Relaxed structures from a DFT study of the 180° domain wall on (11-20) in wurtzite AgI

They can include metastable forms and reference structures, such as a clean host or a free molecule. Learned potentials proposed many of the starting structures, and made any amorphous part.

The unit cell (AgI), relaxed in r2SCAN+rVV10:
{"group": "P6_3mc", "cell": {"a": 4.603, "c": 7.538}, "sites": [["Ag", "2b", "1/3", "2/3", 0.0629], ["I", "2b", "1/3", "2/3", 0.4371]]}

The unit cell (AgI), relaxed in LDA:
{"group": "P6_3mc", "cell": {"a": 4.486, "c": 7.339}, "sites": [["Ag", "2b", "1/3", "2/3", 0.0626], ["I", "2b", "1/3", "2/3", 0.4374]]}

The unit cell (AgI), relaxed in HSE06:
{"group": "P6_3mc", "cell": {"a": 4.68, "c": 7.658}, "sites": [["Ag", "2b", "1/3", "2/3", 0.0628], ["I", "2b", "1/3", "2/3", 0.4372]]}

The unit cell (AgI), relaxed in r2SCAN:
{"group": "P6_3mc", "cell": {"a": 4.651, "c": 7.596}, "sites": [["Ag", "2b", "1/3", "2/3", 0.0624], ["I", "2b", "1/3", "2/3", 0.4376]]}

The unit cell (AgI), relaxed in PBEsol:
{"group": "P6_3mc", "cell": {"a": 4.561, "c": 7.453}, "sites": [["Ag", "2b", "1/3", "2/3", 0.0625], ["I", "2b", "1/3", "2/3", 0.4375]]}
